Relaxed structures: amorphous La64Hf36 oxide

A learned potential made each cell by melting and quenching, and DFT then relaxed it at 0 K.

A cell of the glass, with its volume free (Hf13La24O62), relaxed in r2SCAN+rVV10:
99
Lattice="11.4224 0 0 0 11.4224 0 0 0 11.4224" pbc="T T T"
O 8.555 0.763 0.146
O 11.037 11.059 0.096
La 2.879 6.896 0.16
La 7.379 7.959 0.446
La 1.273 3.55 0.681
O 9.924 8.533 0.736
O 2.702 0.689 0.892
La 8.591 4.187 0.888
O 10.808 5.262 0.941
La 4.843 10.883 0.876
La 5.065 3.266 0.978
La 1.483 10.054 1.142
O 6.406 5.214 1.227
O 3.364 5.004 1.323
O 10.665 2.333 1.408
La 9.359 10.618 1.848
O 7.271 2.556 1.928
O 1.74 7.876 1.973
O 6.9 10.601 2.294
La 10.897 6.974 2.359
O 2.658 2.908 2.524
O 4.988 1.216 2.586
O 6.311 7.821 2.641
O 3.054 10.463 2.938
O 8.366 5.64 3.088
Hf 6.263 5.785 3.106
O 11.408 9.835 3.14
Hf 3.02 1.067 3.202
Hf 6.984 1.123 3.213
O 5.133 4.029 3.34
Hf 3.152 4.764 3.358
O 1.262 5.496 3.469
O 9.014 0.672 3.618
O 8.827 9.078 3.641
O 4.224 6.482 3.799
Hf 6.824 9.19 4.045
La 10.511 2.297 4.053
La 2.726 8.424 4.068
O 1.296 1.528 4.459
Hf 10.518 9.318 4.821
O 7.339 2.189 4.947
O 10.726 7.336 4.931
O 6.709 11.108 4.911
O 3.851 1.205 5.091
O 4.857 9.09 5.052
O 6.444 5.344 5.234
O 3.026 3.954 5.315
La 8.721 5.806 5.479
O 10.357 4.087 5.612
O 7.284 7.923 5.558
La 5.426 3.29 5.679
La 0.891 5.531 5.796
O 2.606 7.254 6.131
O 0.63 9.864 6.095
Hf 7.974 0.643 6.233
Hf 2.258 2.113 6.187
La 5.024 7.001 6.232
O 9.354 10.341 6.196
O 9.886 1.373 6.382
La 4.852 10.969 6.6
O 1.329 3.613 7.24
O 0.994 1.066 7.381
O 7.065 10.671 7.529
Hf 10.995 11.037 7.471
O 6.626 1.764 7.551
O 3.717 1.747 7.661
La 8.25 8.585 7.691
O 8.548 6.116 7.835
O 5.081 4.395 7.902
La 10.658 2.914 7.954
O 0.568 6.167 8.038
La 1.557 8.403 8.065
O 6.003 7.824 8.21
O 10.509 9.009 8.235
O 3.716 9.889 8.283
La 2.711 4.852 8.696
O 9.845 0.597 8.999
Hf 5.234 2.572 9.027
O 3.312 7.153 9.133
O 0.787 10.528 9.142
La 6.751 5.613 9.325
La 2.461 0.724 9.608
Hf 4.733 8.632 9.602
La 7.4 0.091 9.748
La 10.689 6.052 10.007
O 8.575 9.366 10.007
O 9.754 3.394 10.138
O 5.109 0.892 10.236
O 0.736 2.125 10.194
O 3.619 3.192 10.15
O 6.52 3.432 10.285
Hf 10.587 9.49 10.254
O 0.565 8.059 10.472
O 1.478 5.245 10.554
O 6.085 9.717 10.696
O 8.413 6.17 10.849
O 5.425 7.085 10.801
Hf 10.31 1.544 10.951
O 3.404 9.314 11.2

A cell of the glass, with its volume free (Hf14La24O64), relaxed in r2SCAN+rVV10:
102
Lattice="11.6231 0 0 0 11.6231 0 0 0 11.6231" pbc="T T T"
La 5.308 1.354 0.237
La 10.273 9.077 0.204
O 6.128 3.476 0.424
La 1.188 5.865 0.383
La 9.191 1.043 0.746
O 3.081 4.562 0.692
O 11.582 1.035 0.834
La 1.814 2.499 0.95
O 8.933 3.395 0.88
O 5.356 7 1.025
Hf 2.664 10.589 0.993
Hf 7.324 6.793 1.117
O 3.678 8.881 1.481
O 0.894 9.66 1.559
O 4.453 11.32 1.78
O 7.254 0.673 2.037
O 4.138 2.301 2.049
O 0.364 4.222 2.023
O 9.626 10.545 2.073
La 6.315 10.131 2.277
O 10.471 7.823 2.363
O 2.185 0.249 2.541
O 7.643 5.518 2.606
O 1.507 6.612 2.743
O 7.666 8.222 2.694
La 5.595 3.965 2.853
La 9.519 4.095 2.895
La 11.598 0.274 3.122
Hf 0.659 8.408 3.057
Hf 3.95 0.868 3.442
La 3.808 7.45 3.394
Hf 9.305 9.13 3.508
O 9.751 1.659 3.653
O 1.52 2.551 3.808
Hf 1.339 4.55 3.754
O 7.447 3.044 3.903
O 3.365 5.108 3.924
O 5.807 0.287 4.127
Hf 7.798 1.059 4.085
O 5.436 9.056 4.183
O 2.187 8.776 4.33
O 11.226 9.71 4.325
O 11.218 4.942 4.642
O 8.235 10.564 4.597
O 4.087 2.488 4.735
O 5.941 5.052 4.993
La 6.947 7.208 5.047
O 9.227 7.889 5.159
O 3.306 11.609 5.299
O 0.736 0.694 5.613
Hf 2.424 1.934 5.75
O 4.392 6.953 5.744
Hf 4.065 4.915 5.86
La 5.438 10.576 5.966
O 7.993 1.505 6.059
O 2.16 3.979 6.1
La 1.456 10.093 6.107
La 10.405 1.873 6.35
La 7.404 3.821 6.497
La 10.52 6.144 6.491
La 9.588 9.679 6.802
O 8.028 6.08 6.911
O 5.059 3.554 6.999
O 6.25 8.55 6.999
O 11.567 8.327 7.06
O 9.798 3.93 7.249
O 3.433 9.185 7.622
O 10.074 0.082 7.723
O 3.152 1.719 7.68
Hf 4.602 7.608 7.672
O 3.656 5.756 7.875
O 0.267 2.452 8.206
O 5.573 0.234 8.315
Hf 5.21 2.241 8.43
O 0.309 5.559 8.357
La 2.175 3.916 8.573
O 1.154 10.572 8.585
O 8.652 9.016 8.697
O 6.789 3.426 8.956
La 1.293 7.946 9.035
Hf 10.72 3.974 9.186
La 7.842 6.923 9.237
La 3.242 11.223 9.171
La 11.289 0.592 9.613
O 5.426 7.434 9.57
La 7.416 10.76 9.714
O 9.185 5.052 9.836
O 4.133 2.809 9.964
O 9.699 2.446 10.063
O 0.745 3.9 10.547
O 2.994 6.85 10.647
O 7.331 1.328 10.739
Hf 7.919 3.573 10.74
O 2.807 9.529 10.727
O 9.556 11 10.698
La 4.747 5.043 10.838
O 0.047 7.6 10.786
O 7.122 5.563 11.129
O 5.621 10.004 11.097
Hf 4.368 8.323 11.234
O 2.791 0.545 11.296
O 8.217 8.076 11.48

A cell of the glass, with its volume free (Hf13La24O62), relaxed in r2SCAN+rVV10:
99
Lattice="11.526 0 0 0 11.526 0 0 0 11.526" pbc="T T T"
O 7.56 11.509 0.029
O 9.35 3.12 0.123
Hf 4.999 5.228 0.077
O 10.414 11.483 0.058
La 6.984 2.181 0.322
O 1.228 3.089 0.338
La 7.403 7.5 0.389
O 0.821 8.199 0.415
O 7.139 4.967 0.514
O 2.947 5.397 0.568
O 5.064 7.087 0.783
La 0.936 10.487 0.842
O 9.709 6.445 0.948
O 3.492 9.926 0.927
Hf 9.114 10.423 1.122
La 3.321 2.433 1.375
La 11.005 4.218 1.529
La 2.871 7.585 1.605
O 7.375 9.425 1.573
O 5.253 3.906 1.69
O 2.029 0.624 2.223
O 10.338 9.365 2.377
O 4.794 0.846 2.629
Hf 7.109 4.686 2.618
O 7.349 6.702 2.774
O 9.085 0.103 2.865
O 7.282 2.545 2.873
O 1.911 9.382 2.928
Hf 3.438 10.785 2.872
O 0.372 5.932 3.016
La 6.688 11.089 3.067
O 11.401 2.776 3.298
La 9.827 6.952 3.319
O 4.973 9.589 3.501
O 3.224 3.143 3.614
O 8.888 4.619 3.692
O 3.504 6.983 3.89
La 9.406 2.167 4.236
Hf 9.929 10.235 4.183
La 5.367 2.526 4.41
La 2.156 5.223 4.367
La 5.769 7.586 4.434
O 6.207 4.785 4.481
O 7.996 9.549 4.503
La 1.53 1.703 4.609
O 0.113 11.106 4.844
O 2.995 11.258 4.811
O 10.613 8.466 4.962
La 1.45 9.081 5.098
O 6.294 0.321 5.312
Hf 7.979 4.929 5.831
O 9.3 11.474 5.816
O 7.803 2.785 5.905
O 7.601 6.882 5.986
O 11.15 2.1 6.115
O 2.122 3.687 6.085
O 9.888 5.352 6.315
Hf 7.543 10.445 6.287
O 1.176 6.795 6.393
O 5.886 9.241 6.488
La 4.357 10.992 6.632
Hf 11.119 0.225 6.897
O 2.818 9.155 7.022
O 4.426 6.686 7.24
La 10.217 7.593 7.157
O 5.052 2.2 7.333
La 0.238 4.079 7.349
O 1.66 0.354 7.385
O 0.025 9.756 7.499
O 7.044 4.592 7.604
O 8.477 9.173 7.583
Hf 7.014 2.147 7.677
Hf 2.526 7.209 7.766
O 7.152 0.161 7.949
La 6.547 7.567 8.099
La 4.651 4.56 8.178
O 10.154 0.505 8.59
Hf 1.749 10.149 8.631
O 10.051 3.429 8.801
O 2.385 5.464 8.757
O 3.813 10.764 8.977
O 1.382 2.993 9.223
O 1.639 8.23 9.247
La 3.175 1.518 9.341
O 9.633 6.877 9.364
La 8.68 10.491 9.51
O 7.105 2.704 9.568
La 8.577 4.654 9.844
O 5.826 5.857 9.82
O 6.715 8.953 9.961
O 1.456 11.434 10.197
La 11.001 1.885 10.314
O 3.941 3.776 10.36
Hf 1.895 4.551 10.539
O 0.142 5.46 10.839
La 5.171 10.432 10.978
Hf 10.813 7.3 11.068
O 4.685 1.169 11.169
O 9.469 8.938 11.23

A cell of the glass, with its volume free (Hf14La24O64), relaxed in r2SCAN+rVV10:
102
Lattice="11.6177 0 0 0 11.6177 0 0 0 11.6177" pbc="T T T"
La 7.954 9.623 0.004
O 6.93 0.172 0.251
O 8.574 4.552 0.371
O 0.884 0.292 0.525
O 6.244 6.198 0.479
O 4.142 10.283 0.732
O 3.251 6.532 0.768
O 0.924 3.617 0.887
O 11.463 7.448 1.039
La 4.186 4.436 1.22
La 10.718 5.27 1.176
La 5.058 8.213 1.3
La 8.121 2.24 1.434
La 4.798 0.686 1.457
Hf 7.476 5.412 1.886
O 8.76 6.976 2.033
La 11.134 10.32 2.004
O 6.234 3.799 2.293
O 7 9.48 2.301
O 9.264 0.315 2.387
La 1.703 7.295 2.393
La 1.337 1.895 2.453
O 3.585 2.463 2.543
O 9.05 4.146 2.791
O 6.46 0.756 3.097
O 3.275 5.219 3.318
O 3.941 8.168 3.273
O 1.178 9.269 3.313
O 6.397 6.633 3.388
Hf 7.887 10.989 3.44
O 9.544 9.493 3.599
O 3.466 11.399 3.577
Hf 8.155 7.916 3.726
O 0.225 5.934 3.796
O 0.403 0.149 3.908
O 0.446 3.199 4.232
La 5.041 3.017 4.463
Hf 4.466 6.619 4.498
Hf 1.723 4.77 4.639
Hf 1.957 10.612 4.609
La 5.164 10.098 4.712
La 9.93 4.275 4.864
O 7.285 9.312 4.9
O 8.917 6.675 5.111
O 8.063 0.119 5.357
O 7.584 3.667 5.501
O 2.649 6.438 5.489
O 2.881 3.379 5.622
La 10.319 11.164 5.592
O 5.162 5.093 5.748
O 5.159 7.898 5.809
O 9.874 2.091 5.908
O 3.279 9.658 5.932
La 11.194 7.62 5.957
O 5.774 1.565 6.102
O 0.625 9.715 6.08
O 2.037 0.405 6.317
Hf 7.83 1.894 6.343
O 0.703 4.81 6.567
La 0.607 2.258 6.674
La 7.231 5.721 6.684
O 9.656 9.161 6.699
O 5.618 10.301 7.283
La 3.29 5.062 7.418
Hf 4.316 8.705 7.509
O 11.206 0.237 7.632
La 4.148 0.728 7.593
O 9.547 5.051 7.588
La 7.696 9.35 7.702
Hf 1.281 10.668 7.76
O 11.575 7.19 8.136
O 6.109 7.517 8.122
O 7.968 2.004 8.31
O 3.27 7.213 8.343
O 3.655 2.994 8.495
Hf 11.442 5.215 8.456
O 3.148 10.133 8.528
O 11.484 3.126 8.861
O 6.663 4.837 8.945
O 1.768 0.731 9.186
O 5.455 1.184 9.405
O 0.376 9.972 9.407
O 1.755 5.232 9.493
O 8.251 10.849 9.493
La 8.83 3.911 9.741
Hf 5.181 3.262 9.829
La 10.781 0.274 10.01
Hf 7.342 0.957 10.04
Hf 6.225 6.635 9.998
O 4.448 5.187 10.231
O 7.873 7.81 10.166
La 1.73 2.87 10.336
O 10.624 5.55 10.318
Hf 2.975 6.77 10.329
La 11.072 8.014 10.362
O 4.745 7.932 10.499
La 2.446 10.47 10.802
O 9.163 1.722 10.888
O 6.803 2.823 10.944
O 1.783 8.253 10.89
O 3.958 2.63 11.327
O 10.13 9.995 11.514

A cell of the glass, with its volume free (Hf13La24O62), relaxed in r2SCAN+rVV10:
99
Lattice="11.5606 0 0 0 11.5606 0 0 0 11.5606" pbc="T T T"
La 3.375 5.408 0.014
O 7.774 3.385 0.071
O 5.777 5.553 0.102
O 5.607 9.317 0.095
O 0.09 9.439 0.409
La 10.064 4.599 0.475
La 7.155 7.516 0.534
La 0.685 0.343 0.633
O 2.712 7.704 0.67
O 10.634 2.186 1.145
O 1.065 5.527 1.06
Hf 0.669 7.577 1.081
O 8.393 0.207 1.15
O 5.38 1.477 1.319
O 2.448 1.5 1.785
O 3.833 3.938 1.902
La 6.264 10.825 1.863
La 6.632 4.15 1.965
O 10.44 7.219 1.956
O 8.324 5.681 2.056
O 7.505 8.857 2.334
O 11.004 11.287 2.389
Hf 9.548 1.135 2.504
La 1.409 3.812 2.563
La 9.797 9.422 2.686
Hf 4.143 1.957 2.864
O 1.164 8.504 2.898
O 10.703 4.418 3.035
O 5.454 6.48 2.991
La 3.396 7.778 3.018
O 8.47 2.69 3.321
O 5.161 9.276 3.437
Hf 9.715 6.146 3.56
O 5.645 3.096 3.779
O 5.052 0.454 3.876
O 8.517 0.016 4.045
O 2.146 5.658 4.058
Hf 6.51 7.871 4.139
O 10.908 1.54 4.242
O 2.89 2.787 4.3
O 8.526 7.624 4.266
Hf 9.937 3.311 4.658
La 4.338 4.792 4.665
La 6.874 1.63 5.04
O 8.817 4.937 5.012
O 11.11 6.811 5.021
O 10.389 9.793 4.953
O 3.384 8.392 5.279
La 1.109 9.249 5.358
La 1.346 1.604 5.528
O 0.143 3.906 5.612
O 5.929 6.354 5.619
La 4.667 10.396 5.6
Hf 9.798 0.04 5.777
Hf 1.117 5.738 5.841
O 6.572 8.956 5.86
O 2.501 11.128 6.096
O 9.158 2.141 6.201
La 9.173 8.3 6.377
O 5.737 3.163 6.642
O 3.092 5.274 6.572
O 11.547 11.542 6.69
La 7.347 4.943 6.902
O 1.44 7.532 6.881
O 6.112 0.382 6.959
O 8.786 10.591 7.12
La 4.449 7.229 7.357
O 1.236 2.281 7.79
O 9.416 5.621 7.947
O 0.765 5.261 8.008
La 10.66 3.561 8.063
Hf 5.846 1.917 8.307
O 7.797 7.893 8.278
O 10.659 8.243 8.349
La 2.906 3.779 8.412
O 4.618 9.35 8.358
La 1.765 0.027 8.454
La 6.885 10.122 8.474
O 3.845 1.468 8.584
O 5.975 5.711 8.64
O 7.57 3.185 8.76
Hf 1.019 7.155 8.814
Hf 9.237 7.064 9.344
O 1.309 9.216 9.314
O 2.918 6.769 9.425
O 6.707 0.627 9.675
O 5.128 3.332 9.855
Hf 6.743 4.539 10.123
Hf 10.904 9.478 10.119
O 10.976 11.457 10.067
O 10.256 3.272 10.184
O 11.329 7.062 10.544
La 3.55 9.159 10.503
La 8.715 1.502 10.641
O 9.025 8.804 10.592
O 2.435 3.523 10.654
O 8.353 5.879 10.688
O 2.627 11.342 10.741
La 3.9 1.738 11.119

A cell of the glass, with its volume free (Hf14La24O64), relaxed in r2SCAN+rVV10:
102
Lattice="11.6957 0 0 0 11.6957 0 0 0 11.6957" pbc="T T T"
O 3.382 4.486 0.104
O 8.778 4.21 0.173
O 2.827 11.156 0.197
La 10.53 8.34 0.478
O 7.923 8.402 0.574
La 5.731 8.988 0.732
La 0.689 0.288 0.908
Hf 5.291 4.372 0.876
O 5.845 2.407 0.995
O 1.022 8.003 1.001
O 10.405 10.629 1.098
O 5.585 11.367 1.294
O 6.356 5.982 1.36
O 10.025 6.278 1.65
O 11.233 4.003 1.757
O 3.859 7.734 1.943
O 8.422 0.462 2.029
La 1.979 3.73 1.962
Hf 6.603 1.144 2.364
O 4.206 4.061 2.604
O 2.093 1.515 2.731
La 8.062 7.131 2.821
O 11.06 0.973 2.893
O 1.271 5.86 3.018
O 1.376 10.63 2.97
La 3.667 11.284 2.979
La 9.549 2.696 3.095
La 1.677 8.23 3.147
O 6.321 8.79 3.097
Hf 9.845 10.967 3.089
Hf 11.07 5.533 3.232
O 9.841 8.963 3.184
O 7.232 2.745 3.446
Hf 4.777 7.548 3.712
O 5.652 0.493 4.012
Hf 0.944 0.638 4.292
O 10.985 3.951 4.4
O 6.333 6.396 4.379
O 3.978 9.271 4.366
O 9.673 6.407 4.491
O 8.512 11.227 4.641
La 5.02 4.465 4.705
O 3.562 6.446 4.936
O 11.068 11.137 4.984
O 2.708 0.091 5.152
La 6.607 10.011 5.218
O 0.919 8.411 5.323
O 9.367 2.039 5.538
La 10.383 8.509 5.538
La 6.993 1.834 5.7
O 0.927 2.013 5.727
O 6.658 3.962 6.242
Hf 9.711 0.176 6.445
O 7.825 8.496 6.389
La 2.635 9.656 6.351
O 3.584 3.905 6.49
La 11.233 3.489 6.675
La 7.74 6.034 6.782
Hf 2.959 5.877 6.955
O 0.949 5.542 7.145
O 5.191 10.127 7.085
O 7.731 0.097 7.155
La 2.862 1.627 7.174
O 5.215 6.108 7.321
O 9.957 10.073 7.298
O 5.337 1.481 7.488
O 2.975 7.768 7.625
O 10.001 7.301 7.669
O 10.566 1.326 7.905
O 2.247 11.185 8.046
La 5.341 3.994 8.419
Hf 8.761 8.857 8.425
Hf 6.072 11.484 8.422
La 5.207 8.143 8.541
O 1.162 2.801 8.57
O 7.843 4.514 8.641
O 7.432 7.305 8.833
La 0.197 6.926 8.875
O 3.118 5.255 8.977
O 7.213 9.962 9.255
O 3.687 2.505 9.579
Hf 11.46 1.672 9.68
O 4.443 10.848 9.69
O 10.582 3.552 9.929
Hf 2.332 10.519 9.934
O 1.739 8.643 9.981
O 6.725 0.862 10.102
La 8.218 2.841 10.142
Hf 2.201 3.792 10.067
O 9.783 9.301 10.085
O 0.692 11.641 10.249
O 10.138 6.445 10.606
O 6.073 4.328 10.705
O 9.852 1.109 10.795
O 0.94 5.375 10.813
La 7.657 6.197 10.846
O 4.885 7.676 10.78
La 4.577 1.023 11.177
La 8.565 11.002 11.177
O 1.153 2.503 11.397
La 2.72 6.988 11.481
Hf 10.695 4.762 11.559
